Relaxed structures from a DFT study of a free-standing (110) film of 5 cation layers cut from polar orthorhombic (Pmn21) HfO2; indexed on a 3.4 × 5.1 × 3.8 Å cell, with 1 HF taken up on each face per 47 Å² cell

They can include metastable forms, forms that only their symmetry keeps from distorting, and reference structures, such as a clean host or a free molecule. Many lattices were held, and may come from another functional. Learned potentials proposed many of the starting structures, and made any amorphous part.

A film (2 F, 2 H, 20 Hf and 40 O atoms), relaxed in r2SCAN+rVV10:
64
Lattice="7.2299 0 0 3.2622 6.4521 0 0 0 29" pbc="T T F"
F 7.005 4.929 6.975
H 3.552 0.154 7.058
O 3.491 0.954 7.616
O 3.5 6.347 8.003
O 5.154 3.347 8.282
O 1.772 3.484 8.276
Hf 3.481 4.481 8.7
Hf 7.082 4.204 8.796
Hf 1.712 1.098 8.855
Hf 5.143 1.373 8.981
O 7.155 2.122 9.361
O 5.563 5.636 9.457
O 8.32 5.785 9.592
O 3.36 2.122 9.738
O 3.355 4.827 10.668
O 5.343 1.611 10.981
O 1.553 0.96 11.073
O 6.862 4.121 11.059
Hf 5.194 5.324 11.567
Hf 8.703 5.284 11.62
Hf 7.179 2.096 11.654
Hf 3.444 2.022 11.764
O 1.799 3.287 12.189
O 7.013 6.451 12.214
O 6.709 0.164 12.535
O 4.641 3.526 12.571
O 6.947 2.648 13.597
O 4.984 5.903 13.591
O 8.44 5.117 13.943
O 3.186 1.898 13.957
Hf 5.053 3.037 14.529
Hf 8.773 3.083 14.491
Hf 10.339 6.233 14.518
Hf 6.792 6.291 14.459
O 5.381 1.019 15.022
O 3.402 4.25 15.077
O 0.983 1.245 15.416
O 6.292 4.443 15.392
O 3.274 0.439 16.427
O 8.602 3.569 16.462
O 4.77 2.887 16.797
O 10.087 6.119 16.791
Hf 5.156 0.846 17.223
Hf 1.419 0.777 17.42
Hf 6.669 4.006 17.353
Hf 3.135 4.088 17.385
O 6.958 2.067 17.927
O 5 5.192 17.936
O 7.935 5.42 18.021
O 2.69 2.2 18.319
O 5.104 0.973 19.252
O 2.861 4.65 19.413
O 0.977 0.591 19.536
O 6.656 4.042 19.638
Hf 8.232 5.5 20.018
Hf 6.763 1.982 20.138
Hf 4.83 5.045 20.203
Hf 2.944 1.931 20.289
O 4.607 3.004 20.715
O 6.465 6.38 20.716
O 8.502 2.752 20.991
O 6.09 0.334 21.38
H 10.038 6.37 21.938
F 4.218 5.437 22.025

A film (2 F, 2 H, 20 Hf and 40 O atoms), relaxed in r2SCAN+rVV10:
64
Lattice="7.2299 0 0 3.2622 6.4521 0 0 0 29.2" pbc="T T F"
F 1.753 1.706 6.998
H 8.791 3.382 7.08
O 8.729 4.182 7.638
O 5.48 3.122 8.026
O 7.132 0.124 8.303
O 3.751 0.264 8.301
Hf 5.46 1.259 8.728
Hf 1.831 0.981 8.82
Hf 6.954 4.325 8.879
Hf 3.153 4.603 9
O 5.165 5.351 9.383
O 7.542 2.412 9.483
O 3.071 2.562 9.613
O 8.601 5.352 9.76
O 5.335 1.604 10.697
O 3.354 4.84 10.998
O 1.616 0.897 11.085
O 6.793 4.191 11.095
Hf 3.451 2.063 11.641
Hf 7.176 2.101 11.599
Hf 5.188 5.323 11.671
Hf 8.689 5.251 11.788
O 3.78 0.064 12.22
O 1.763 3.229 12.235
O 6.634 0.296 12.594
O 4.709 3.4 12.557
O 6.96 2.688 13.613
O 4.966 5.867 13.625
O 3.188 1.894 13.966
O 8.43 5.13 13.977
Hf 5.072 3.022 14.543
Hf 8.775 3.072 14.497
Hf 6.787 6.317 14.494
Hf 10.309 6.25 14.554
O 5.382 1.019 15.086
O 3.39 4.252 15.058
O 1.025 1.227 15.423
O 6.257 4.468 15.43
O 3.319 0.371 16.485
O 8.545 3.678 16.45
O 4.785 2.889 16.771
O 10.051 6.108 16.821
Hf 5.13 0.862 17.309
Hf 1.409 0.732 17.385
Hf 6.673 4.027 17.403
Hf 3.157 4.066 17.361
O 6.979 2.007 17.941
O 4.996 5.213 17.907
O 2.549 2.221 18.194
O 7.975 5.423 18.294
O 4.828 1.597 19.175
O 3.028 4.431 19.424
O 1.133 0.63 19.601
O 6.372 3.895 19.675
Hf 2.971 1.844 20.139
Hf 6.717 1.819 20.098
Hf 8.285 5.051 20.239
Hf 4.82 5.114 20.275
O 6.58 6.312 20.63
O 8.466 2.968 20.819
O 6.107 0.105 20.947
O 4.408 2.923 21.29
H 4.255 3.199 22.202
F 4.5 5.367 22.167

A film (2 F, 2 H, 20 Hf and 40 O atoms), relaxed in r2SCAN+rVV10:
64
Lattice="7.2299 0 0 3.2622 6.4521 0 0 0 29.2" pbc="T T F"
F 1.775 1.688 6.999
H 8.812 3.364 7.082
O 8.751 4.164 7.64
O 5.494 3.107 8.032
O 7.154 0.106 8.304
O 3.772 0.249 8.302
Hf 5.481 1.241 8.729
Hf 1.852 0.964 8.821
Hf 6.975 4.307 8.881
Hf 3.175 4.585 9.001
O 5.188 5.336 9.386
O 7.56 2.393 9.482
O 3.088 2.546 9.616
O 8.621 5.335 9.761
O 5.355 1.586 10.699
O 3.374 4.825 10.999
O 1.636 0.881 11.087
O 6.813 4.174 11.096
Hf 3.47 2.046 11.642
Hf 7.195 2.084 11.601
Hf 5.209 5.306 11.672
Hf 8.709 5.235 11.789
O 3.799 0.047 12.222
O 1.783 3.213 12.236
O 6.653 0.28 12.596
O 4.73 3.384 12.557
O 6.98 2.673 13.614
O 4.986 5.851 13.626
O 3.208 1.878 13.967
O 8.45 5.114 13.978
Hf 5.093 3.007 14.544
Hf 1.565 3.056 14.498
Hf 6.807 6.302 14.496
Hf 10.329 6.234 14.556
O 5.402 1.004 15.088
O 3.41 4.236 15.059
O 1.046 1.212 15.425
O 6.276 4.452 15.432
O 3.339 0.355 16.488
O 8.565 3.663 16.452
O 4.804 2.874 16.773
O 10.071 6.092 16.823
Hf 5.151 0.847 17.311
Hf 1.429 0.717 17.387
Hf 6.694 4.012 17.405
Hf 3.177 4.051 17.364
O 6.998 1.992 17.943
O 5.016 5.197 17.909
O 2.568 2.206 18.197
O 7.996 5.407 18.296
O 4.847 1.581 19.177
O 3.048 4.415 19.427
O 1.152 0.614 19.604
O 6.393 3.88 19.677
Hf 2.991 1.828 20.142
Hf 6.736 1.804 20.101
Hf 8.305 5.035 20.243
Hf 4.84 5.099 20.276
O 6.599 6.296 20.634
O 8.486 2.952 20.824
O 6.126 0.09 20.951
O 4.432 2.906 21.29
H 4.279 3.184 22.201
F 4.516 5.349 22.167
